Relaxed point defects in CaRhSi2 (Cmcm)

Each is one defect in a periodic cell, named by the atoms that it adds and removes. Nearby atoms may have rearranged, and its site needn't be the most stable one. Unless it was free, the lattice is the bulk crystal's, which may come from another functional.

One interstitial He atom (Ca4HeRh4Si8), relaxed in r2SCAN with the lattice free:
17
Lattice="0.0008 0.0001 7.9261 -4.5559 -0.1883 11.8886 11.0109 -7.6188 -23.7765" pbc="T T T"
Si 8.467 -7.066 -16.783
Si 8.96 -7.005 -12.82
Ca 6.463 -6.222 -10.825
Ca 6.462 -6.22 -6.889
Si 4.763 -3.745 -6.875
He 6.432 -7.261 -4.894
Rh 4.022 -4.845 -4.894
Si 4.763 -3.745 -2.915
Rh 2.498 -3.05 -2.9
Rh 4.046 -4.833 -0.931
Si 1.761 -4.172 -0.932
Rh 2.499 -3.05 1.034
Si 1.77 -4.086 3.031
Ca 0.036 -1.626 3.03
Ca 0.043 -1.689 6.994
Si -2.215 -0.814 8.973
Si -2.213 -0.815 12.94
